Relaxed structures from a DFT study of an N dangling bond (backed by three Ga) near the interface of SiO2 on the polar faces of GaN

They can include metastable forms and reference structures, such as a clean host or a free molecule. Learned potentials proposed many of the starting structures, and made any amorphous part.

A periodic cell (Ga158H11N150O146Si66, net moment 1 μB), relaxed in HSE06:
531
Lattice="11.0371 11.4701 0 -11.9201 11.4701 0 0.483 -0.349 25.1699" pbc="T T T"
N -9.177 8.86 0.446
N 2.308 8.86 0.447
N -3.018 7.217 0.512
N -3.462 18.686 0.514
N -6.895 11.123 0.615
N 4.595 11.127 0.617
N -2.099 4.197 0.707
N 3.225 5.744 0.723
N 0.121 6.492 0.726
N -6.067 8.024 0.699
N 5.412 8.024 0.698
N -2.535 15.669 0.703
N 2.783 17.216 0.722
N -0.321 17.964 0.725
N -0.765 9.576 0.834
N -5.672 16.361 0.75
N 5.806 16.363 0.751
N -1.213 21.045 0.835
N -1.169 1.201 0.916
N 1.004 3.479 0.857
N -3.749 10.35 0.867
N 7.719 10.364 0.858
N -10.034 11.94 0.858
N 1.453 11.94 0.854
N -1.601 12.667 0.911
N 6.754 13.408 0.909
N 0.57 14.95 0.856
N -7.821 14.201 0.969
N 3.669 14.202 0.972
N -4.723 13.404 1.115
Ga -7.41 9.357 1.226
Ga 4.075 9.36 1.227
Ga -3.466 5.446 1.267
Ga 1.883 7.074 1.271
Ga -1.222 7.748 1.258
Ga -4.278 8.549 1.336
Ga 7.199 8.558 1.331
Ga -10.452 10.098 1.323
Ga 1.033 10.098 1.322
Ga -3.907 16.913 1.267
Ga 1.44 18.544 1.271
Ga -1.667 19.217 1.26
Ga -2.504 2.446 1.444
Ga 2.756 4.008 1.439
Ga -0.358 4.752 1.369
Ga 4.998 6.216 1.375
Ga -5.168 11.567 1.37
Ga 6.316 11.596 1.396
Ga -8.206 12.363 1.362
Ga 3.279 12.364 1.362
Ga -2.911 13.924 1.44
Ga 2.323 15.477 1.44
Ga -0.793 16.224 1.367
Ga 4.556 17.684 1.376
Ga 0.56 1.714 1.505
Ga -2.019 10.9 1.504
Ga 9.453 10.901 1.5
Ga 0.128 13.182 1.502
Ga -6.073 14.69 1.544
Ga 5.436 14.669 1.53
N -1.23 7.785 3.247
N -7.391 9.325 3.225
N 4.09 9.328 3.225
N -1.672 19.254 3.248
N -0.336 4.734 3.325
N -3.423 5.505 3.257
N -6.495 6.265 3.316
N 4.984 6.267 3.316
N 1.897 7.056 3.253
N -4.291 8.541 3.286
N 7.188 8.545 3.283
N 1.021 10.079 3.284
N -5.173 11.591 3.349
N -8.247 12.37 3.339
N 3.235 12.37 3.339
N -0.775 16.204 3.323
N -3.864 16.976 3.258
N 1.455 18.526 3.253
N 0.577 21.548 3.285
N 0.579 1.687 3.424
N -2.53 2.448 3.394
N 2.76 3.988 3.371
N -2.061 10.854 3.424
N 9.415 10.855 3.422
N 6.308 11.6 3.353
N 0.142 13.156 3.422
N -2.961 13.92 3.4
N 5.424 14.672 3.442
N 2.323 15.458 3.372
N -6.066 14.679 3.459
Ga 3.213 5.78 3.949
Ga 0.118 6.532 3.905
Ga -2.973 7.268 3.94
Ga -6.068 8.058 3.925
Ga 5.411 8.059 3.925
Ga -9.134 8.824 3.933
Ga 2.347 8.824 3.933
Ga -0.737 9.548 3.949
Ga 2.772 17.25 3.949
Ga -0.323 18.003 3.905
Ga -3.416 18.74 3.938
Ga -1.181 21.019 3.949
Ga -1.194 1.179 4.027
Ga 0.994 3.484 3.999
Ga -2.108 4.251 3.965
Ga -5.166 5.007 3.981
Ga -3.844 10.321 3.971
Ga 7.633 10.323 3.973
Ga -6.94 11.087 3.962
Ga 4.542 11.088 3.964
Ga -10.014 11.854 3.968
Ga 1.469 11.855 3.967
Ga -1.629 12.647 4.029
Ga -4.733 13.378 3.999
Ga 6.746 13.38 4.012
Ga -7.848 14.158 4.011
Ga 3.639 14.159 4.004
Ga 0.556 14.953 3.998
Ga -2.546 15.725 3.967
Ga -5.607 16.483 3.987
N 0.994 3.467 5.929
N -2.111 4.25 5.915
N -5.176 5.008 5.927
N 3.226 5.767 5.895
N 0.125 6.526 5.877
N -2.975 7.28 5.901
N -6.056 8.054 5.897
N 5.423 8.054 5.896
N -9.131 8.832 5.894
N 2.349 8.832 5.894
N -0.732 9.559 5.901
N -3.845 10.326 5.926
N 7.633 10.326 5.927
N -6.937 11.093 5.926
N 4.543 11.093 5.926
N -10.029 11.854 5.92
N 1.451 11.855 5.92
N -4.748 13.39 5.939
N 6.73 13.39 5.947
N 0.553 14.937 5.928
N -2.551 15.721 5.916
N -5.617 16.479 5.931
N 2.784 17.238 5.895
N -0.317 17.997 5.877
N -3.417 18.751 5.9
N -1.175 21.03 5.901
N -1.635 12.637 5.973
N 9.842 12.637 5.972
N -7.848 14.167 5.957
N 3.633 14.168 5.953
Ga -0.334 4.736 6.529
Ga 1.904 7.042 6.503
Ga -1.21 7.794 6.536
Ga -2.066 10.821 6.543
Ga 9.412 10.822 6.544
Ga -2.984 13.926 6.532
Ga 8.495 13.927 6.536
Ga -0.774 16.206 6.529
Ga 1.462 18.512 6.503
Ga -1.652 19.264 6.536
Ga 0.592 1.676 6.564
Ga 2.746 4 6.556
Ga -3.428 5.513 6.591
Ga 4.981 6.276 6.571
Ga -4.293 8.55 6.567
Ga 7.186 8.55 6.568
Ga -7.369 9.314 6.572
Ga 4.11 9.314 6.572
Ga 1.014 10.084 6.572
Ga -5.166 11.603 6.562
Ga 6.312 11.602 6.566
Ga -8.273 12.365 6.555
Ga 3.208 12.367 6.554
Ga 0.152 13.147 6.565
Ga -6.064 14.69 6.55
Ga 5.414 14.692 6.554
Ga 2.306 15.469 6.554
Ga -3.869 16.984 6.592
Ga 4.54 17.746 6.57
Ga 0.571 21.554 6.572
N 1.925 7.045 8.43
N 1.484 18.515 8.43
N 0.605 1.668 8.52
N 2.715 4.011 8.495
N -0.341 4.715 8.472
N 4.986 6.272 8.533
N -1.218 7.798 8.489
N -4.284 8.556 8.532
N 7.195 8.556 8.532
N -7.354 9.314 8.547
N 4.125 9.314 8.547
N 1.014 10.091 8.548
N -2.046 10.809 8.492
N 9.432 10.809 8.493
N -5.158 11.608 8.519
N 6.321 11.608 8.521
N -8.28 12.371 8.505
N 3.199 12.371 8.504
N 0.164 13.138 8.52
N -3.002 13.924 8.46
N 8.477 13.924 8.462
N -6.078 14.699 8.498
N 5.4 14.699 8.5
N 2.274 15.481 8.494
N -0.782 16.185 8.472
N 4.545 17.742 8.532
N -1.66 19.268 8.489
N 0.572 21.561 8.548
N -3.449 5.509 8.554
N -3.89 16.98 8.554
Ga 0.156 6.52 8.997
Ga -1.654 12.643 9.006
Ga 9.825 12.643 9.008
Ga -0.286 17.99 8.997
Ga -2.109 4.221 9.124
Ga 2.33 8.795 9.137
Ga -6.934 11.132 9.118
Ga 4.544 11.132 9.119
Ga -4.758 13.418 9.123
Ga 6.72 13.418 9.125
Ga -7.873 14.198 9.056
Ga 3.606 14.198 9.057
Ga -2.551 15.69 9.123
Ga 1.889 20.265 9.137
Ga 0.973 3.46 9.181
Ga 3.211 5.773 9.173
Ga -2.97 7.283 9.194
Ga -6.019 8.024 9.201
Ga 5.459 8.025 9.201
Ga -0.733 9.543 9.202
Ga -3.807 10.341 9.16
Ga 7.672 10.34 9.162
Ga -10.015 11.865 9.223
Ga 1.464 11.865 9.222
Ga 0.532 14.93 9.181
Ga -5.659 16.454 9.236
Ga 5.82 16.455 9.236
Ga 2.77 17.243 9.173
Ga -3.411 18.754 9.195
Ga -1.174 21.013 9.203
N 0.219 6.52 10.862
N -1.689 12.654 10.882
N 9.79 12.654 10.884
N -7.935 14.229 10.939
N 3.543 14.229 10.94
N -0.223 17.99 10.862
N -2.126 4.206 11.062
N 3.224 5.766 11.096
N 2.371 8.801 11.084
N -3.739 10.369 11.107
N 7.739 10.369 11.108
N -6.947 11.15 11.1
N 4.532 11.15 11.101
N -4.798 13.426 11.07
N 6.68 13.427 11.072
N -2.567 15.676 11.06
N 2.783 17.236 11.096
N 1.929 20.271 11.084
N 0.893 3.429 11.202
N -2.972 7.271 11.171
N -5.997 8.051 11.22
N 5.482 8.051 11.22
N -0.689 9.486 11.242
N 0.452 14.899 11.202
N -5.707 16.425 11.248
N 5.772 16.426 11.249
N -3.414 18.741 11.172
N -1.131 20.956 11.243
N -9.993 11.876 11.278
N 1.486 11.876 11.278
Ga -7.353 9.34 11.46
Ga 4.126 9.34 11.461
Ga -0.379 4.843 11.598
Ga -0.821 16.313 11.597
Ga 0.432 1.573 11.69
Ga -1.133 7.596 11.66
Ga -1.942 10.908 11.666
Ga 9.537 10.908 11.667
Ga -5.123 11.63 11.688
Ga 6.355 11.63 11.689
Ga -8.175 12.518 11.724
Ga 3.303 12.518 11.725
Ga -0.01 13.043 11.689
Ga -3.001 13.885 11.651
Ga 8.478 13.885 11.652
Ga -6.204 14.589 11.715
Ga 5.275 14.589 11.716
Ga -1.575 19.066 11.661
Ga 2.713 3.998 11.78
Ga -3.462 5.449 11.764
Ga 1.891 7 11.774
Ga 2.271 15.468 11.78
Ga -3.903 16.919 11.763
Ga 1.449 18.47 11.774
Ga -4.211 8.622 11.877
Ga 7.268 8.622 11.878
Ga 1.094 10.033 11.915
Ga 0.653 21.503 11.916
Ga 4.91 6.268 11.954
Ga 4.468 17.738 11.954
O -0.855 6.042 13.05
O -1.297 17.511 13.049
O -0.962 11.803 13.168
O 10.517 11.803 13.169
O -7.046 13.526 13.199
O 4.432 13.527 13.199
H 2.721 3.929 13.309
H 1.669 6.939 13.288
H 2.279 15.4 13.31
H 1.227 18.41 13.287
O -5.275 11.32 13.43
O 6.204 11.32 13.431
O -2.971 13.467 13.414
O 8.507 13.467 13.415
O -3.294 5.305 13.553
O -3.736 16.775 13.553
O -4.082 8.955 13.667
O 7.396 8.955 13.668
O -9.997 9.769 13.659
O 1.48 9.767 13.659
O 4.783 6.383 13.778
O 4.343 17.852 13.779
Si -1.877 5.578 14.239
Si -2.094 12.404 14.236
Si 9.385 12.403 14.237
Si -2.319 17.047 14.239
Si -4.407 10.372 14.388
Si 7.072 10.372 14.388
O -2.98 11.13 14.727
O 8.499 11.13 14.727
Si -6.971 13.892 14.804
Si 4.507 13.893 14.805
O 3.146 8.065 14.924
Si -9.098 9.486 14.949
Si 2.379 9.485 14.949
O -5.869 15.098 14.882
O 5.61 15.098 14.883
O 2.708 19.536 14.922
O -1.338 4.252 14.963
O -7.933 10.624 14.976
O 3.546 10.622 14.972
O -1.781 15.722 14.963
Si 3.923 6.663 15.116
Si 3.483 18.133 15.116
O 2.812 5.475 15.31
O -1.864 6.821 15.275
O -8.42 14.379 15.327
O 3.059 14.381 15.327
O 2.37 16.947 15.309
O -2.306 18.291 15.274
O -0.895 1.681 15.451
O -1.336 13.151 15.45
O 0.975 3.498 15.683
O -5.37 10.252 15.698
O 6.108 10.253 15.699
O -6.507 12.664 15.731
O 4.969 12.664 15.731
O 0.533 14.97 15.683
Si -0.591 3.202 15.93
Si 2.485 4.018 15.925
Si -1.033 14.672 15.93
Si 2.043 15.49 15.925
O -4.11 5.825 16.034
Si -6.739 11.076 15.978
Si 4.738 11.075 15.976
O -4.552 17.294 16.034
Si -5.147 15.77 16.17
Si 6.332 15.771 16.17
O 1.518 9.562 16.3
O 1.077 21.028 16.3
Si -2.963 6.929 16.441
Si -3.406 18.398 16.44
O -6.696 6.763 16.53
O 4.782 6.763 16.529
O -3.295 8.504 16.669
O 8.182 8.503 16.668
O -4.022 14.753 16.709
O 7.457 14.754 16.709
O -0.988 9.854 16.859
O -1.429 21.32 16.858
O -6.298 15.899 17.306
O 5.182 15.9 17.307
O -1.134 3.337 17.466
O 2.618 4.114 17.509
Si -2.464 9.634 17.496
Si 0.484 9.579 17.51
Si 9.015 9.633 17.494
O -7.225 10.8 17.493
O 4.25 10.799 17.49
O -1.577 14.805 17.466
O 2.175 15.588 17.509
Si 0.043 21.046 17.509
O -3.375 10.956 17.689
O 8.107 10.957 17.686
Si 5.268 5.921 17.85
O -2.366 6.449 17.864
Si 4.828 17.392 17.851
O -2.808 17.919 17.863
Si -2.661 3.19 18.047
Si -3.103 14.66 18.047
O 0.525 8.155 18.303
O 0.085 19.624 18.304
O -10.583 10.781 18.528
O 0.897 10.783 18.529
O -4.878 6.415 18.683
O 6.6 6.414 18.683
O -3.349 13.276 18.824
O 8.13 13.276 18.822
Si 2.746 4.856 18.916
O 4.061 5.809 18.912
Si 2.306 16.327 18.918
O 3.621 17.28 18.913
O -2.102 9.19 19.015
O 9.374 9.188 19.014
Si -7.036 11.278 19.027
Si 4.443 11.278 19.023
Si -3.909 11.775 18.997
Si 7.571 11.775 18.993
O -3.121 4.348 19.093
Si -3.345 5.955 19.059
O -3.564 15.818 19.092
Si -3.788 17.425 19.058
O 1.459 5.79 19.21
O -5.496 11.729 19.164
O 5.984 11.728 19.157
O 1.019 17.26 19.214
O -7.924 12.612 19.284
O 3.557 12.612 19.282
Si 0.989 7.288 19.594
Si 0.547 18.759 19.597
O 2.908 3.64 19.947
O 2.468 15.11 19.945
O -7.452 10.033 20.004
O 4.029 10.033 20.003
Si -10.727 11.319 20.055
Si 0.755 11.319 20.057
O 2.266 8.034 20.24
O 1.822 19.506 20.246
O 1.645 1.388 20.27
O -3.32 11.076 20.342
O 8.156 11.076 20.338
O 1.21 12.856 20.276
Si -8.795 13.554 20.282
Si 2.689 13.555 20.282
O -2.878 6.612 20.449
Si -2.043 10.097 20.361
Si 9.433 10.096 20.36
O -3.321 18.081 20.448
O -0.778 11.089 20.489
O 10.698 11.087 20.487
O -0.25 7.128 20.647
O -0.694 18.598 20.648
Si -8.609 9.365 20.939
Si 2.872 9.362 20.935
O -9.795 10.456 21.044
O 1.686 10.452 21.044
Si -1.713 7.357 21.291
Si -2.157 18.827 21.291
O -2.002 8.942 21.473
O -2.446 20.412 21.473
O -7.975 13.649 21.667
O 3.517 13.653 21.663
O -6.561 11.517 22.343
O 4.917 11.517 22.35
O -8.236 8.929 22.465
O 3.248 8.922 22.459
O -1.831 6.76 22.817
Si -7.099 12.946 22.808
Si 4.389 12.953 22.807
O -2.274 18.228 22.817
O -5.751 8.976 23.431
O 5.729 8.968 23.427
O 4.949 4.511 23.505
O 1.144 7.644 23.524
O 4.495 15.976 23.5
O -0.861 16.084 23.548
O 0.694 19.118 23.522
O -1.686 2.244 23.623
O -3.111 4.422 23.645
O -0.417 4.608 23.552
O 2.345 5.041 23.571
O -5.908 13.716 23.589
O -2.11 13.715 23.614
O 5.592 13.727 23.575
O -3.554 15.885 23.646
O 1.899 16.519 23.57
O 1.12 1.183 23.75
O -4.505 6.578 23.663
O 6.976 6.577 23.663
O 0.684 12.646 23.745
O 4.272 6.929 23.821
O -3.164 8.647 23.837
O 8.322 8.645 23.842
Si 2.312 8.696 23.784
Ga -5.871 10.72 23.793
O -1.572 10.655 23.844
Ga 5.606 10.707 23.793
O 9.909 10.659 23.846
O 7.349 11.23 23.828
O 3.834 18.4 23.819
Si 1.86 20.171 23.785
Ga 0.782 5.897 23.936
Si -2.952 7.063 23.942
O -9.826 10.197 23.884
O 1.673 10.198 23.88
O -4.134 11.244 23.886
Ga 0.335 17.371 23.934
Si -3.393 18.529 23.943
O -8.226 12.497 23.952
O 3.259 12.513 23.953
Si -2.122 15.247 24.047
Ga -5.307 15.452 23.97
Ga 6.166 15.485 23.968
Ga -0.625 0.9 24.111
Si -1.682 3.78 24.054
Si 3.791 5.392 24.096
Si -5.74 7.573 24.099
Si 5.739 7.566 24.099
Ga -1.064 12.364 24.104
Si 3.345 16.867 24.096
Si -3.033 10.174 24.271
Si 8.446 10.174 24.262
Si -9.608 11.745 24.269
Si 1.881 11.747 24.266
H 1.497 3.073 25.006
H -0.339 9.35 24.989
H 1.063 14.545 25.005
H -0.785 20.819 24.99
H 7.209 13.023 25.055
H -7.245 13.866 25.125
H 4.232 13.867 25.128
